Relaxed structures: CrFe2AlB4

In CrFe2AlB4, one Al atom in 4 was replaced by Zn, Ga or Ge. All runs used one cell of 32 atoms, in which the atoms and the lattice relaxed.

CrFe2AlB4 (Pmmm), spin-polarized, relaxed in r2SCAN:
{"group": "Pmmm", "cell": {"a": 2.901, "b": 2.909, "c": 8.056}, "sites": [["Al", "1d", 0.5, 0, 0.5], ["B", "2s", 0.5, 0, 0.2227], ["B", "2t", 0.5, 0.5, 0.1081], ["Cr", "1a", 0, 0, 0], ["Fe", "2r", 0, 0.5, 0.3015]]}

Zn substituting for Al in CrFe2AlB4 (Pmmm), 1 in 4, spin-polarized, relaxed in r2SCAN:
{"group": "Fmmm", "cell": {"a": 5.846, "b": 11.424, "c": 16.159}, "sites": [["Al", "4a", 0, 0, 0], ["Al", "8h", 0, 0.2493, 0.5], ["B", "8i", 0, 0, 0.1383], ["B", "8i", 0, 0, 0.3625], ["B", "16j", 0.25, 0.25, 0.1959], ["B", "16m", 0, 0.2498, 0.3616], ["B", "16n", 0.2495, 0, 0.3044], ["Cr", "16m", 0, 0.1248, 0.2502], ["Fe", "32p", 0.2476, 0.1259, 0.1011], ["Zn", "4b", 0, 0, 0.5]]}

Ga substituting for Al in CrFe2AlB4 (Pmmm), 1 in 4, spin-polarized, relaxed in r2SCAN:
{"group": "Fmmm", "cell": {"a": 5.822, "b": 11.62, "c": 16.096}, "sites": [["Al", "4a", 0, 0, 0], ["Al", "8h", 0, 0.249, 0], ["B", "8i", 0, 0, 0.1385], ["B", "8i", 0, 0, 0.3607], ["B", "16j", 0.25, 0.25, 0.196], ["B", "16m", 0, 0.25, 0.1387], ["B", "16n", 0.2499, 0, 0.1959], ["Cr", "16m", 0, 0.125, 0.2501], ["Fe", "32p", 0.2492, 0.1255, 0.0994], ["Ga", "4b", 0, 0, 0.5]]}

Ge substituting for Al in CrFe2AlB4 (Pmmm), 1 in 4, spin-polarized, relaxed in r2SCAN:
{"group": "Fmmm", "cell": {"a": 5.827, "b": 11.625, "c": 16.058}, "sites": [["Al", "4a", 0, 0, 0], ["Al", "8h", 0, 0.2469, 0], ["B", "8i", 0, 0, 0.1383], ["B", "8i", 0, 0, 0.3595], ["B", "16j", 0.25, 0.25, 0.1956], ["B", "16m", 0, 0.2492, 0.1385], ["B", "16n", 0.2493, 0, 0.1958], ["Cr", "16m", 0, 0.1253, 0.2499], ["Fe", "32p", 0.248, 0.1249, 0.4021], ["Ge", "4b", 0, 0, 0.5]]}
